Relaxed structures: InAs0.875P0.125/InAs0.125P0.875 on InP(001)

Each layer is strained to the substrate's lattice, and an alloy is one quasirandom cell.

A superlattice of the two layers (As25In48P23), relaxed in r2SCAN:
96
Lattice="8.3226 0 0 0 8.3226 0 0 0 36.5691" pbc="T T T"
In 8.319 8.321 0.731
In 4.215 4.202 0.824
In 8.27 4.163 0.789
In 4.164 8.278 0.765
As 2.071 4.166 2.319
P 6.253 4.168 2.342
As 2.069 8.316 2.316
As 6.252 8.317 2.323
In 2.075 2.081 3.884
In 6.247 2.118 3.851
In 2.069 6.241 3.893
In 6.253 6.206 3.86
As 4.17 2.084 5.436
As 4.17 6.238 5.435
As 8.313 2.085 5.457
As 8.313 6.238 5.457
In 4.166 -0.001 7.006
In 0 4.167 7.035
In 4.161 4.161 7.012
In 8.318 8.317 7.028
As 2.09 4.172 8.593
As 6.233 4.172 8.594
As 2.09 8.311 8.594
As 6.233 8.311 8.595
In 2.083 2.085 10.15
In 6.24 2.08 10.144
In 2.124 6.236 10.192
In 6.201 6.241 10.186
As 4.165 2.088 11.717
As 8.319 2.09 11.716
P 4.167 6.233 11.716
As 8.32 6.234 11.715
In 4.163 8.281 13.225
In 0 -0.001 13.271
In 4.196 4.202 13.257
In 8.286 4.163 13.302
As 2.094 4.167 14.814
P 6.227 4.169 14.792
As 2.096 8.318 14.82
As 6.228 8.319 14.819
In 6.229 2.137 16.325
In 6.234 6.188 16.333
In 2.093 2.084 16.385
In 2.088 6.24 16.394
As 4.182 2.102 17.943
As 8.302 2.102 17.916
As 4.182 6.222 17.943
As 8.302 6.222 17.915
In 4.218 0.001 19.486
In 4.164 4.162 19.547
In 8.32 4.169 19.519
In 8.268 8.317 19.459
P 2.07 4.173 21.002
P 6.253 4.171 21.009
As 2.071 8.314 20.976
P 6.254 8.313 21.007
In 2.036 2.117 22.49
In 6.286 2.081 22.462
In 2.077 6.209 22.528
In 6.247 6.241 22.5
As 4.168 2.084 23.986
P 8.315 2.085 23.995
P 4.168 6.237 23.985
P 8.317 6.238 23.992
In 4.165 4.201 25.504
In 8.318 4.164 25.47
In 0 8.321 25.464
In 4.161 8.281 25.497
P 2.072 4.167 26.954
P 6.25 4.167 26.953
P 2.073 8.316 26.953
P 6.25 8.317 26.953
In 2.081 2.08 28.422
In 6.241 2.085 28.415
In 2.075 6.242 28.431
In 6.247 6.238 28.425
P 4.166 2.087 29.894
P 8.318 2.087 29.893
P 4.166 6.235 29.895
P 8.318 6.236 29.893
In 8.289 8.318 31.345
In 4.197 0 31.355
In 4.162 4.161 31.383
In 8.322 4.167 31.372
P 6.248 4.169 32.849
P 2.074 4.171 32.852
As 2.076 8.314 32.88
P 6.248 8.313 32.857
In 6.284 2.083 34.306
In 6.248 6.237 34.343
In 2.035 2.135 34.365
In 2.075 6.188 34.401
P 4.181 6.219 35.845
As 4.179 2.099 35.85
P 8.301 2.1 35.854
P 8.303 6.222 35.852
